Relaxed structures from a DFT study of interstitial O in a stack of amorphous Al2O3 between TaN(001) electrodes with 4.8 more O per nm²

They can include metastable forms and reference structures, such as a clean host or a free molecule. Learned potentials proposed many of the starting structures, and made any amorphous part.

A periodic cell (Al74N65O124Ta65), relaxed in r2SCAN:
328
Lattice="11.2093 0 0 0 11.2093 0 0.498 0.6534 28.3626" pbc="T T T"
N 0.623 0.151 0.027
Ta 7.812 8.294 0.038
N 9.195 1.906 0.125
N 2.334 2.762 0.068
N 6.631 3.625 0.083
N 10.852 4.514 0.073
N 3.938 5.317 0.061
Ta 0.996 9.147 0.068
N 7.504 10.534 0.084
Ta 9.687 10.962 0.166
Ta 2.952 9.538 1.924
Ta 4.941 0.905 1.963
N 4.506 3.092 1.975
Ta 8.331 6.298 2
N 2.69 0.611 2.132
N 0.31 2.258 2.086
N 1.746 4.997 2.137
N 6.102 5.821 2.08
Ta 1.288 7.197 2.07
N 3.512 7.432 2.075
Ta 5.861 7.941 2.086
Ta 0.437 0.13 2.172
N 7.094 1.504 2.202
N 8.675 4.103 2.239
Ta 10.069 8.816 2.163
N 5.122 9.918 2.171
Ta 7.265 10.492 2.211
Ta 9.313 1.966 2.32
Ta 2.399 2.866 2.264
Ta 6.49 3.734 2.298
Ta 10.869 4.323 2.295
Ta 3.921 5.26 2.255
N 10.457 6.607 2.304
N 7.975 8.425 2.396
N 0.897 9.28 2.428
N 9.462 10.963 2.354
N 3.15 9.58 3.935
N 4.864 1.209 4.046
Ta 2.738 0.495 4.181
Ta 4.29 3.276 4.219
Ta 11.256 2.353 4.323
Ta 6.144 5.712 4.331
N 8.313 6.356 4.338
N 1.436 7.037 4.343
N 5.618 7.867 4.346
Ta 5.273 10.096 4.29
N 6.468 3.469 4.45
Ta 1.886 4.81 4.359
N 10.057 8.893 4.436
N 7.569 10.468 4.407
N 0.649 0.177 4.504
Ta 6.867 1.281 4.52
N 8.972 2.033 4.482
Ta 8.53 4.237 4.532
N 10.778 4.56 4.454
N 3.961 5.524 4.5
Ta 9.704 11.112 4.479
N 2.225 2.587 4.571
Ta 10.498 6.75 4.641
Ta 7.711 8.379 4.584
Ta 3.499 7.693 4.711
Ta 1.167 9.256 4.7
O 4.013 10.982 5.585
N 4.428 3.062 6.502
N 1.838 5.112 6.548
N 6.996 1.565 6.611
Ta 9.224 1.76 6.628
N 11.295 2.428 6.611
Ta 6.549 3.76 6.58
Ta 11.002 4.535 6.645
Ta 8.094 6.117 6.601
Ta 1.181 7.185 6.601
Ta 5.618 8.091 6.617
Ta 10.068 8.684 6.629
Ta 7.121 10.525 6.583
N 9.355 10.77 6.596
N 8.781 3.98 6.666
Ta 3.946 5.162 6.706
N 5.976 5.888 6.674
Ta 0.335 0.262 6.785
Ta 2.222 2.881 6.799
N 10.256 6.539 6.845
N 3.45 7.465 6.806
N 7.832 8.373 6.794
Ta 3.051 9.716 6.816
N 0.898 9.366 6.911
Ta 4.793 1.01 7.025
N 2.53 0.669 7.102
N 5.125 10.034 7.385
Ta 9.62 11.07 8.745
Ta 6.849 1.488 8.814
N 9.091 1.933 8.779
Ta 4.394 3.195 8.835
N 6.483 3.665 8.836
N 10.785 4.481 8.777
Ta 1.77 4.763 8.773
N 4.012 5.351 8.833
N 1.311 7.018 8.818
N 9.93 8.788 8.816
N 7.414 10.56 8.793
Ta 8.585 4.035 8.877
N 8.147 6.198 8.86
Ta 11.277 2.382 8.964
N 2.218 2.699 9.007
Ta 10.453 6.675 9.032
Ta 3.409 7.498 8.981
N 5.636 7.788 8.973
N 2.975 9.611 8.959
N 0.435 11.356 9.016
N 4.714 0.956 9.127
Ta 7.779 8.364 9.079
Ta 2.385 0.637 9.165
Ta 0.875 9.111 9.175
Ta 5.48 9.882 9.307
Ta 6.095 5.665 9.394
O 6.625 1.375 10.839
O 8.751 3.951 10.754
O 3.401 7.277 10.804
O 11.213 2.37 10.862
O 4.217 3.007 10.923
O 1.777 4.854 10.908
O 10.543 6.411 10.902
O 8.003 8.734 10.903
O 9.659 11.174 10.9
O 0.813 9.192 10.981
O 2.773 0.732 11.063
Al 4.703 1.166 11.092
O 6.139 5.365 11.186
O 4.989 10.306 11.151
Al 2.863 3.743 11.815
Al 10.623 1.103 11.889
Al 0.648 5.856 11.898
Al 8.884 9.907 11.86
Al 7.701 1.611 12.195
Al 9.602 3.908 12.268
Al 3.271 6.811 12.464
Al 4.22 9.634 12.57
O 9.354 2.16 12.655
O 1.509 7.209 12.735
Al 6.691 4.724 12.784
Al 0.91 9.094 12.761
O 7.895 11.119 12.82
Al 2.446 0.765 12.879
O 4.437 1.044 12.87
O 6.629 2.869 12.93
O 11.175 4.533 12.945
O 3.452 5.089 12.904
O 10.155 9.214 12.852
O 2.556 9.978 12.882
O 0.55 0.362 13.045
O 2.083 2.654 12.985
O 4.506 7.913 13.018
O 8.443 4.889 13.175
O 7.016 7.049 13.231
Al 5.47 1.978 13.953
Al 8.432 6.437 14.012
Al 6.045 8.315 13.95
O 5.169 9.962 14.085
Al 0.761 3.567 14.292
O 5.73 4.902 14.272
O 10.017 7.09 14.465
Al 3.965 4.57 14.564
Al 9.94 8.974 14.61
O 7.858 9.122 14.567
Al 7.899 10.976 14.6
O 0.587 9.258 14.679
O 2.675 0.466 14.819
O 6.654 1.044 14.915
O 4.265 2.788 14.919
Al 0.368 11.504 14.912
O 9.704 11.043 14.994
O 0.755 2.028 15.123
O 2.251 4.143 15.207
Al 3.889 10.43 15.266
Al 2.607 2.201 15.538
O 10.63 4.224 15.549
Al 6.032 6.007 15.616
O 3.995 6.128 15.623
O 7.809 6.248 15.624
Al 10.774 5.976 15.664
O 5.822 7.876 15.705
O 1.248 6.533 15.803
O 3.141 8.889 15.827
Al 1.471 8.326 15.908
Al 7.662 8.765 16.35
O 9.578 9.004 16.489
O 7.637 10.637 16.592
Al 6.341 0.706 16.65
Al 2.531 5.352 16.667
Al 4.23 7.747 16.675
O 0.352 11.125 16.701
O 4.786 11.061 16.672
Al 9.736 3.428 16.939
Al 9.697 11.002 16.926
O 8.128 4.065 17.041
O 9.625 1.68 17.24
O 9.922 6.316 17.168
O 2.523 1.875 17.284
O 6.091 5.455 17.288
O 3.937 4.264 17.358
Al 8.086 5.899 17.469
O 0.824 8.39 17.549
O 6.332 2.044 17.641
O 7.578 7.681 17.707
Al 10.324 7.924 17.725
O 1.516 4.324 17.774
Al 1.531 0.495 17.913
Al 6.57 3.709 17.865
O 3.126 6.842 17.885
O 4.947 8.784 18.021
Al 4.282 10.432 18.31
Al 2.952 3.267 18.442
O 2.584 10.43 18.368
O 10.185 3.857 18.667
Al 4.662 5.344 18.685
O 9.583 10.908 18.773
Al 1.822 7.663 18.871
Al 6.338 8.075 18.894
Al 9.993 1.462 18.986
Al 0.463 4.717 19.058
O 0.548 1.298 19.239
O 8.061 5.452 19.255
O 0.561 6.434 19.322
O 9.847 8.217 19.321
O 5.819 4.129 19.414
O 5.588 6.684 19.569
O 7.25 9.339 19.628
O 3.299 4.664 19.709
O 5.095 11.174 19.67
O 3.086 2.014 19.877
Al 9 9.675 20.013
Al 9.007 4.222 20.165
O 9.2 2.299 20.357
O 1.546 8.411 20.438
O 0.931 3.79 20.511
Al 6.589 5.471 20.53
Al 1.446 2.089 20.553
Al 11.014 7.634 20.589
Al 6.449 10.525 20.734
Al 4.377 1.182 20.996
O 8.178 10.961 21.084
O 10.056 5.301 21.242
O 7.601 4.23 21.371
Al 3.662 4.357 21.38
O 9.99 9.013 21.474
Al 8.717 1.265 21.708
O 4.974 5.499 21.699
O 5.936 0.691 21.807
O 7.675 6.815 21.776
O 5.867 9.132 21.797
Al 0.6 4.903 21.958
O 3.54 11.061 21.961
O 4.232 2.795 22.066
O 0.566 6.808 22.051
O 1.39 1.427 22.154
Al 1.737 8.164 22.303
O 10.165 0.593 22.514
O 2.353 4.938 22.514
O 3.52 8.134 22.547
Al 9.075 6.08 22.561
O 1.075 9.838 22.643
Al 10.521 10.063 22.728
Al 6.873 8.003 22.777
Al 4.456 9.712 22.759
O 7.734 2.06 22.941
O 11.144 3.548 22.949
Al 4.368 6.604 22.913
Al 7.449 3.78 23.034
Al 2.11 11.206 22.984
Al 11.193 1.839 23.287
Al 6.519 0.782 23.484
O 8.778 4.723 23.689
Al 4.544 3.04 23.828
O 5.824 7.031 23.794
O 9.804 7.134 23.834
O 5.988 4.123 23.937
O 7.823 8.809 23.985
O 5.63 10.338 23.994
O 1.569 7.803 24.269
O 3.198 10.267 24.317
O 5.154 1.515 24.39
O 3.877 5.707 24.353
O 1.069 0.787 24.504
O 2.874 3.185 24.524
Al 10.234 4.066 24.543
Al 2.302 4.921 24.489
O 10.336 9.76 24.467
O 10.001 2.284 24.612
O 0.487 5.225 24.571
O 7.817 11.41 24.623
Al 11.332 6.915 24.734
Al 5.542 5.549 25.038
Al 9.237 8.386 25.057
Al 7.033 9.907 25.2
Al 2.49 8.894 25.29
Al 4.518 11.282 25.259
Al 8.883 1.289 25.492
Al 2.061 1.995 25.516
Al 11.316 10.744 25.543
O 3.284 1.005 26.245
O 9.577 4.512 26.217
O 10.565 7.552 26.202
O 3.766 8.154 26.213
O 4.981 4.179 26.268
O 2.274 5.408 26.309
O 6.519 6.311 26.299
O 1.364 9.818 26.31
O 5.789 10.628 26.348
O 7.769 2.196 26.447
O 0.863 2.834 26.424
O 8.201 9.094 26.366
O 10.111 11.608 26.457
Ta 4.908 3.847 28.046
Ta 9.338 4.615 27.989
N 5.374 1.749 28.077
Ta 2.313 5.531 28.093
Ta 6.714 6.446 28.128
N 8.733 6.723 28.141
Ta 3.961 8.175 28.089
N 3.699 10.233 28.108
Ta 3.36 1.111 28.348
Ta 7.435 2.1 28.276
Ta 0.597 2.998 28.282
Ta 10.724 7.371 28.311
N 1.826 7.615 28.312
N 6.087 8.527 28.329
Ta 5.826 10.802 28.337
N 10.483 9.494 28.355

A periodic cell (Al74N65O124Ta65), relaxed in r2SCAN:
328
Lattice="11.2093 0 0 0 11.2093 0 0.498 0.6534 28.3626" pbc="T T T"
N 0.617 0.15 0.037
Ta 7.814 8.286 0.031
N 9.196 1.903 0.128
N 2.335 2.757 0.053
N 6.617 3.626 0.09
N 10.86 4.509 0.064
N 3.956 5.314 0.059
Ta 1.003 9.147 0.069
N 7.506 10.528 0.083
Ta 9.685 10.96 0.162
Ta 2.955 9.533 1.925
Ta 4.942 0.896 1.951
N 4.483 3.066 1.97
Ta 8.344 6.295 1.982
N 2.686 0.605 2.126
N 0.312 2.265 2.068
N 1.76 5.001 2.112
Ta 1.298 7.198 2.064
N 3.519 7.428 2.077
Ta 5.868 7.94 2.089
Ta 0.433 0.133 2.187
N 7.095 1.504 2.2
Ta 2.388 2.867 2.234
N 8.669 4.095 2.231
N 6.119 5.818 2.15
Ta 10.079 8.794 2.157
N 5.126 9.913 2.172
Ta 7.268 10.493 2.215
Ta 9.322 1.963 2.322
Ta 6.462 3.723 2.292
Ta 10.878 4.34 2.294
Ta 3.929 5.243 2.25
N 10.469 6.596 2.305
N 9.463 10.948 2.336
N 7.981 8.423 2.389
N 0.901 9.283 2.427
N 3.155 9.578 3.938
N 4.856 1.193 4.031
Ta 2.735 0.489 4.172
Ta 4.312 3.288 4.205
Ta 11.282 2.375 4.312
Ta 1.837 4.79 4.34
N 8.357 6.342 4.271
N 1.444 7.03 4.333
Ta 5.279 10.119 4.292
N 6.497 3.446 4.433
N 5.639 7.868 4.357
N 10.078 8.89 4.44
N 7.58 10.434 4.417
N 0.636 0.18 4.52
Ta 6.866 1.261 4.506
N 8.992 2.023 4.486
Ta 8.534 4.245 4.487
N 10.754 4.558 4.47
N 3.95 5.502 4.478
Ta 6.197 5.713 4.464
Ta 9.695 11.096 4.453
N 2.246 2.593 4.555
Ta 10.516 6.744 4.636
Ta 7.738 8.334 4.588
Ta 3.502 7.685 4.7
Ta 1.172 9.248 4.708
O 4 10.983 5.589
N 4.332 3.007 6.457
N 1.865 5.03 6.524
Ta 8.116 6.202 6.541
N 6.997 1.546 6.603
Ta 9.22 1.778 6.623
N 11.295 2.448 6.586
Ta 6.371 3.69 6.588
Ta 1.201 7.139 6.603
Ta 5.61 8.109 6.625
Ta 10.057 8.678 6.631
Ta 7.118 10.512 6.58
N 9.371 10.79 6.588
N 8.642 4.024 6.657
Ta 10.959 4.551 6.672
Ta 4.035 5.189 6.683
Ta 0.341 0.285 6.807
Ta 2.228 2.829 6.841
N 6.044 5.893 6.778
N 3.457 7.439 6.803
N 7.828 8.399 6.822
Ta 3.051 9.701 6.822
N 10.261 6.553 6.872
N 0.885 9.343 6.911
Ta 4.792 0.992 7.031
N 2.535 0.642 7.13
N 5.119 10.046 7.392
Ta 9.615 11.079 8.749
Ta 6.847 1.499 8.816
N 9.082 1.943 8.791
Ta 4.364 3.206 8.814
N 6.497 3.674 8.815
N 10.739 4.49 8.822
Ta 1.705 4.764 8.773
N 3.987 5.35 8.819
N 8.169 6.21 8.849
N 1.306 7.012 8.82
N 9.925 8.794 8.825
N 7.409 10.566 8.795
Ta 8.619 4.023 8.918
Ta 11.262 2.383 8.962
Ta 3.412 7.482 8.987
N 5.63 7.802 8.983
N 2.974 9.592 8.96
N 0.431 11.354 9.039
N 4.71 0.972 9.129
N 2.196 2.711 9.05
Ta 10.437 6.682 9.073
Ta 7.774 8.372 9.095
Ta 2.368 0.66 9.184
Ta 0.873 9.105 9.176
Ta 5.475 9.889 9.316
Ta 6.106 5.677 9.355
O 6.627 1.387 10.837
O 8.725 3.948 10.781
O 3.394 7.274 10.808
O 11.184 2.391 10.871
O 4.215 3.024 10.921
O 1.76 4.865 10.911
O 10.529 6.42 10.936
O 8 8.739 10.917
O 9.651 11.182 10.905
O 0.817 9.191 10.983
O 2.786 0.728 11.076
Al 4.702 1.191 11.095
O 6.153 5.375 11.153
O 4.994 10.312 11.157
Al 2.855 3.752 11.807
Al 10.622 1.108 11.892
Al 0.648 5.864 11.918
Al 8.881 9.916 11.867
Al 7.697 1.617 12.202
Al 9.609 3.9 12.286
Al 3.27 6.82 12.471
Al 4.225 9.643 12.574
O 9.351 2.157 12.672
O 1.51 7.218 12.747
Al 6.691 4.746 12.766
Al 0.912 9.107 12.764
O 7.886 11.123 12.824
Al 2.452 0.771 12.887
O 4.446 1.056 12.873
O 6.63 2.882 12.928
O 3.443 5.096 12.903
O 10.155 9.221 12.854
O 2.561 9.983 12.891
O 0.552 0.362 13.046
O 2.083 2.66 12.984
O 11.176 4.537 12.959
O 4.511 7.919 13.016
O 8.445 4.893 13.176
O 7.017 7.044 13.225
Al 6.051 8.316 13.946
Al 5.476 1.992 13.956
Al 8.434 6.439 14.01
O 5.176 9.966 14.088
Al 0.767 3.566 14.295
O 5.727 4.913 14.259
O 10.02 7.092 14.464
Al 3.964 4.575 14.559
Al 9.941 8.976 14.61
O 7.857 9.121 14.562
Al 7.894 10.978 14.602
O 0.586 9.264 14.681
O 2.687 0.475 14.82
O 6.657 1.054 14.919
O 4.27 2.798 14.923
Al 0.36 11.506 14.913
O 9.7 11.044 14.995
O 0.759 2.027 15.124
O 2.253 4.144 15.209
Al 3.894 10.434 15.267
Al 2.613 2.204 15.541
O 10.632 4.223 15.551
Al 6.032 6.008 15.612
O 3.995 6.131 15.623
O 7.809 6.256 15.622
Al 10.776 5.976 15.663
O 5.824 7.878 15.702
O 1.25 6.535 15.802
O 3.143 8.892 15.825
Al 1.472 8.33 15.907
Al 7.658 8.76 16.346
O 9.575 9.003 16.487
O 7.634 10.636 16.588
Al 6.342 0.71 16.653
Al 2.533 5.354 16.668
Al 4.231 7.749 16.673
O 0.349 11.127 16.702
O 4.788 11.066 16.674
Al 9.736 3.428 16.936
Al 9.694 11.003 16.927
O 8.129 4.068 17.036
O 9.623 1.681 17.237
O 9.922 6.316 17.166
O 2.524 1.878 17.286
O 6.092 5.454 17.285
O 3.936 4.267 17.36
Al 8.086 5.9 17.466
O 0.823 8.392 17.547
O 6.34 2.044 17.648
O 7.578 7.68 17.707
Al 10.323 7.924 17.723
O 1.515 4.328 17.774
Al 1.531 0.497 17.912
Al 6.574 3.711 17.867
O 3.125 6.845 17.883
O 4.947 8.785 18.019
Al 4.282 10.433 18.309
Al 2.951 3.271 18.444
O 2.584 10.432 18.366
O 10.185 3.853 18.666
Al 4.662 5.345 18.685
O 9.582 10.912 18.772
Al 1.822 7.664 18.868
Al 6.337 8.078 18.892
Al 9.993 1.468 18.983
Al 0.461 4.719 19.058
O 0.548 1.299 19.238
O 8.061 5.449 19.251
O 0.559 6.437 19.32
O 9.847 8.221 19.318
O 5.819 4.131 19.414
O 5.59 6.686 19.567
O 7.25 9.342 19.625
O 3.299 4.667 19.71
O 5.095 11.176 19.669
O 3.087 2.017 19.877
Al 8.999 9.678 20.01
Al 9.006 4.221 20.165
O 9.2 2.3 20.357
O 1.546 8.413 20.436
O 0.932 3.792 20.509
Al 6.59 5.472 20.53
Al 1.446 2.09 20.552
Al 11.015 7.639 20.586
Al 6.449 10.527 20.732
Al 4.377 1.185 20.995
O 8.177 10.96 21.085
O 10.057 5.298 21.24
O 7.602 4.231 21.37
Al 3.663 4.358 21.38
O 9.991 9.015 21.471
Al 8.718 1.265 21.706
O 4.975 5.501 21.697
O 5.937 0.694 21.805
O 7.676 6.815 21.772
O 5.867 9.133 21.794
Al 0.601 4.903 21.957
O 0.565 6.809 22.048
O 3.541 11.062 21.959
O 4.234 2.797 22.066
O 1.391 1.427 22.152
Al 1.737 8.164 22.302
O 10.166 0.594 22.511
O 2.354 4.941 22.512
O 3.52 8.136 22.543
Al 9.077 6.08 22.558
O 1.076 9.838 22.64
Al 10.521 10.064 22.725
Al 6.875 8.005 22.773
Al 4.456 9.713 22.756
O 7.736 2.061 22.94
O 11.147 3.548 22.949
Al 4.368 6.605 22.909
Al 7.453 3.78 23.033
Al 2.111 11.206 22.981
Al 11.193 1.839 23.285
Al 6.52 0.783 23.483
O 8.781 4.724 23.688
Al 4.547 3.043 23.828
O 5.825 7.033 23.79
O 9.805 7.136 23.827
O 5.992 4.126 23.933
O 7.824 8.811 23.981
O 5.631 10.34 23.99
O 3.88 5.708 24.349
O 1.57 7.804 24.266
O 3.199 10.267 24.314
O 5.156 1.516 24.39
O 1.069 0.786 24.5
O 2.876 3.186 24.521
Al 10.236 4.066 24.543
Al 2.304 4.923 24.49
O 10.336 9.762 24.464
O 10.001 2.284 24.61
O 0.488 5.226 24.57
O 7.817 11.411 24.622
Al 11.331 6.917 24.731
Al 5.546 5.553 25.03
Al 9.238 8.386 25.052
Al 7.033 9.908 25.197
Al 2.49 8.895 25.287
Al 4.52 11.281 25.256
Al 8.882 1.292 25.49
Al 2.065 1.992 25.508
Al 11.316 10.744 25.541
O 3.283 1 26.241
O 9.581 4.508 26.219
O 10.562 7.555 26.194
O 3.769 8.156 26.209
O 4.984 4.175 26.253
O 2.278 5.408 26.306
O 6.522 6.314 26.294
O 1.365 9.82 26.308
O 5.789 10.622 26.346
O 7.771 2.197 26.448
O 0.862 2.828 26.414
O 8.201 9.094 26.362
O 10.112 11.609 26.456
Ta 4.92 3.842 28.029
Ta 9.343 4.618 27.993
N 5.375 1.744 28.062
Ta 2.316 5.531 28.093
Ta 6.711 6.447 28.122
N 8.728 6.72 28.121
Ta 3.958 8.172 28.084
N 3.703 10.231 28.113
Ta 3.367 1.116 28.343
Ta 7.433 2.088 28.279
Ta 0.596 2.994 28.268
Ta 10.723 7.367 28.306
N 1.828 7.614 28.307
N 6.086 8.518 28.335
Ta 5.829 10.796 28.336
N 10.482 9.496 28.355

A periodic cell (Al74N65O124Ta65), relaxed in r2SCAN:
328
Lattice="11.2093 0 0 0 11.2093 0 0.498 0.6534 28.3626" pbc="T T T"
N 0.62 0.149 0.025
Ta 7.809 8.294 0.039
N 9.193 1.903 0.124
N 2.333 2.761 0.064
N 6.632 3.623 0.081
N 10.849 4.516 0.071
N 3.933 5.317 0.061
Ta 0.994 9.145 0.068
N 7.503 10.533 0.082
Ta 9.685 10.955 0.166
Ta 2.946 9.539 1.924
Ta 4.942 0.906 1.956
N 4.507 3.093 1.972
Ta 8.326 6.297 2.006
N 2.688 0.614 2.117
N 0.31 2.258 2.083
N 1.742 4.997 2.138
N 6.093 5.821 2.071
Ta 1.285 7.197 2.07
N 3.507 7.433 2.074
Ta 5.854 7.939 2.087
Ta 0.435 0.131 2.17
N 7.093 1.504 2.202
N 8.674 4.102 2.239
Ta 10.061 8.818 2.161
N 5.118 9.919 2.17
Ta 7.262 10.493 2.21
Ta 9.312 1.965 2.318
Ta 2.397 2.867 2.262
Ta 6.492 3.736 2.296
Ta 10.865 4.319 2.289
Ta 3.916 5.258 2.254
N 10.453 6.605 2.304
N 7.969 8.426 2.395
N 0.889 9.28 2.427
N 9.461 10.963 2.359
N 3.138 9.589 3.938
N 4.865 1.206 4.036
Ta 2.736 0.511 4.163
Ta 4.287 3.271 4.218
Ta 11.255 2.352 4.319
Ta 6.138 5.708 4.315
N 1.435 7.035 4.341
N 5.61 7.866 4.342
Ta 5.261 10.103 4.288
N 6.462 3.469 4.449
N 10.778 4.55 4.44
Ta 1.882 4.809 4.364
N 8.3 6.365 4.356
N 10.046 8.883 4.44
N 7.568 10.479 4.403
N 0.655 0.178 4.505
Ta 6.861 1.284 4.527
N 8.973 2.026 4.481
Ta 8.526 4.233 4.54
N 3.955 5.529 4.491
Ta 9.712 11.108 4.487
N 2.221 2.594 4.584
Ta 10.5 6.74 4.638
Ta 7.689 8.395 4.577
Ta 3.497 7.698 4.709
Ta 1.155 9.252 4.7
O 3.998 10.995 5.582
N 4.441 3.073 6.497
N 6.997 1.561 6.616
Ta 9.236 1.757 6.635
N 11.296 2.443 6.608
Ta 6.569 3.767 6.576
Ta 10.964 4.57 6.627
N 1.818 5.092 6.556
Ta 8.096 6.101 6.614
Ta 1.179 7.177 6.6
Ta 5.607 8.09 6.614
Ta 10.076 8.703 6.63
Ta 7.115 10.52 6.577
N 9.347 10.773 6.601
N 8.79 3.968 6.674
Ta 3.934 5.157 6.691
N 5.973 5.888 6.653
Ta 0.338 0.259 6.785
Ta 2.231 2.86 6.822
N 10.243 6.574 6.848
N 3.441 7.461 6.803
N 7.829 8.367 6.779
Ta 3.055 9.715 6.82
N 0.906 9.363 6.918
Ta 4.779 1.018 7.028
N 2.527 0.659 7.115
N 5.123 10.042 7.377
Ta 9.621 11.062 8.749
Ta 6.848 1.485 8.813
N 9.092 1.93 8.776
Ta 4.372 3.19 8.836
N 6.468 3.656 8.829
N 10.787 4.494 8.768
Ta 1.772 4.756 8.78
N 4.011 5.346 8.824
N 1.313 7.014 8.816
N 9.925 8.796 8.817
N 7.406 10.561 8.79
Ta 8.577 4.042 8.874
N 8.146 6.206 8.864
Ta 11.277 2.391 8.965
N 2.212 2.707 9.047
Ta 10.453 6.684 9.042
Ta 3.418 7.496 8.981
N 5.633 7.785 8.961
N 2.985 9.603 8.962
N 0.434 11.363 9.018
N 4.711 0.956 9.134
Ta 7.764 8.377 9.074
Ta 2.378 0.662 9.175
Ta 0.878 9.108 9.176
Ta 5.458 9.885 9.307
Ta 6.103 5.652 9.395
O 6.625 1.373 10.838
O 8.746 3.942 10.752
O 3.403 7.27 10.803
O 11.2 2.379 10.866
O 4.219 3.006 10.933
O 1.774 4.855 10.91
O 10.543 6.415 10.907
O 8.002 8.736 10.896
O 9.656 11.173 10.902
O 0.815 9.195 10.983
O 2.778 0.721 11.072
Al 4.704 1.166 11.098
O 6.141 5.357 11.187
O 4.99 10.303 11.155
Al 2.861 3.741 11.817
Al 10.623 1.103 11.891
Al 0.649 5.857 11.903
Al 8.882 9.903 11.861
Al 7.704 1.603 12.193
Al 9.605 3.901 12.263
Al 3.272 6.812 12.466
Al 4.221 9.633 12.575
O 9.354 2.155 12.661
O 1.509 7.21 12.736
Al 6.694 4.698 12.776
Al 0.909 9.096 12.764
O 7.894 11.115 12.823
Al 2.447 0.761 12.885
O 4.439 1.038 12.876
O 6.631 2.856 12.934
O 11.174 4.532 12.946
O 3.445 5.089 12.905
O 10.152 9.213 12.854
O 2.557 9.974 12.891
O 0.551 0.359 13.047
O 2.082 2.651 12.987
O 4.506 7.912 13.021
O 8.441 4.886 13.166
O 7.035 7.08 13.223
Al 5.471 1.969 13.96
Al 8.429 6.434 14.006
Al 6.047 8.317 13.955
O 5.171 9.961 14.09
Al 0.761 3.564 14.293
O 5.729 4.91 14.257
O 10.015 7.088 14.466
Al 3.965 4.57 14.561
Al 9.937 8.969 14.612
O 7.865 9.131 14.583
Al 7.905 10.981 14.603
O 0.584 9.255 14.682
O 2.68 0.467 14.823
O 6.657 1.042 14.924
O 4.269 2.79 14.92
Al 0.364 11.504 14.915
O 9.705 11.049 15
O 0.756 2.026 15.125
O 2.252 4.139 15.207
Al 3.891 10.428 15.27
Al 2.609 2.2 15.539
O 10.629 4.221 15.549
Al 6.034 6.003 15.613
O 3.993 6.122 15.623
O 7.809 6.228 15.617
Al 10.773 5.974 15.663
O 5.819 7.867 15.703
O 1.247 6.529 15.803
O 3.141 8.886 15.828
Al 1.471 8.324 15.908
Al 7.672 8.782 16.363
O 9.583 9.006 16.495
O 7.643 10.644 16.609
Al 6.343 0.706 16.659
Al 2.532 5.347 16.666
Al 4.232 7.742 16.673
O 0.355 11.124 16.704
O 4.789 11.059 16.674
Al 9.737 3.425 16.94
Al 9.702 11.005 16.933
O 8.129 4.059 17.045
O 9.628 1.679 17.243
O 9.921 6.314 17.167
O 2.526 1.874 17.285
O 6.091 5.452 17.287
O 3.938 4.262 17.36
Al 8.086 5.895 17.463
O 6.327 2.044 17.649
O 0.827 8.386 17.55
O 7.578 7.678 17.701
Al 10.328 7.92 17.727
O 1.516 4.321 17.774
Al 1.534 0.494 17.914
Al 6.57 3.708 17.869
O 3.129 6.839 17.885
O 4.949 8.781 18.019
Al 4.284 10.428 18.311
Al 2.954 3.265 18.443
O 2.586 10.428 18.37
O 10.187 3.853 18.668
Al 4.66 5.344 18.685
O 9.59 10.909 18.779
Al 1.825 7.659 18.871
Al 6.34 8.072 18.891
Al 9.997 1.467 18.989
Al 0.465 4.715 19.059
O 0.552 1.299 19.24
O 8.061 5.451 19.253
O 0.562 6.432 19.321
O 9.848 8.216 19.321
O 5.818 4.13 19.417
O 5.589 6.684 19.569
O 7.253 9.337 19.626
O 3.298 4.663 19.71
O 5.097 11.171 19.67
O 3.089 2.013 19.878
Al 9.002 9.675 20.013
Al 9.006 4.222 20.166
O 9.201 2.299 20.36
O 1.548 8.408 20.438
O 0.932 3.789 20.512
Al 6.589 5.47 20.53
Al 1.45 2.089 20.554
Al 11.016 7.633 20.588
Al 6.45 10.522 20.733
Al 4.378 1.18 20.995
O 8.177 10.958 21.085
O 10.057 5.299 21.242
O 7.601 4.23 21.371
Al 3.664 4.356 21.38
O 9.991 9.012 21.474
Al 8.717 1.263 21.708
O 4.974 5.499 21.699
O 5.937 0.688 21.807
O 7.676 6.814 21.776
O 5.868 9.129 21.796
Al 0.601 4.902 21.958
O 3.54 11.059 21.96
O 4.234 2.794 22.066
O 0.566 6.807 22.052
O 1.391 1.425 22.154
Al 1.737 8.162 22.303
O 10.165 0.591 22.514
O 2.354 4.937 22.513
O 3.52 8.133 22.547
Al 9.076 6.078 22.561
O 1.076 9.837 22.642
Al 10.522 10.06 22.728
Al 6.874 8.001 22.777
Al 4.457 9.711 22.758
O 7.734 2.059 22.941
O 11.146 3.545 22.949
Al 4.369 6.603 22.914
Al 7.449 3.779 23.034
Al 2.111 11.204 22.984
Al 11.193 1.837 23.286
Al 6.519 0.78 23.484
O 8.779 4.721 23.688
Al 4.545 3.039 23.828
O 5.824 7.03 23.794
O 9.804 7.132 23.835
O 5.988 4.123 23.938
O 7.823 8.807 23.986
O 5.629 10.336 23.994
O 1.569 7.802 24.269
O 3.198 10.266 24.316
O 5.154 1.513 24.389
O 3.877 5.707 24.353
O 1.068 0.786 24.503
O 2.874 3.185 24.523
Al 10.235 4.063 24.541
Al 2.302 4.92 24.486
O 10.336 9.758 24.467
O 10 2.282 24.611
O 0.487 5.224 24.568
O 7.817 11.407 24.622
Al 11.331 6.914 24.735
Al 5.541 5.548 25.039
Al 9.237 8.384 25.057
Al 7.031 9.905 25.2
Al 2.49 8.893 25.289
Al 4.518 11.28 25.257
Al 8.882 1.287 25.49
Al 2.059 1.996 25.514
Al 11.316 10.744 25.543
O 3.282 1.004 26.242
O 9.577 4.511 26.214
O 10.565 7.55 26.203
O 3.765 8.153 26.213
O 4.981 4.179 26.267
O 2.271 5.408 26.306
O 6.517 6.311 26.301
O 1.363 9.817 26.309
O 5.788 10.626 26.347
O 7.768 2.195 26.443
O 0.861 2.834 26.422
O 8.2 9.091 26.367
O 10.109 11.606 26.456
Ta 4.905 3.845 28.045
Ta 9.336 4.612 27.986
N 5.374 1.75 28.071
Ta 2.309 5.53 28.089
Ta 6.712 6.445 28.13
N 8.733 6.721 28.147
Ta 3.96 8.174 28.088
N 3.696 10.232 28.108
Ta 3.358 1.111 28.342
Ta 7.436 2.1 28.273
Ta 0.594 2.998 28.282
Ta 10.723 7.372 28.313
N 1.825 7.613 28.312
N 6.085 8.528 28.328
Ta 5.824 10.802 28.336
N 10.48 9.491 28.353
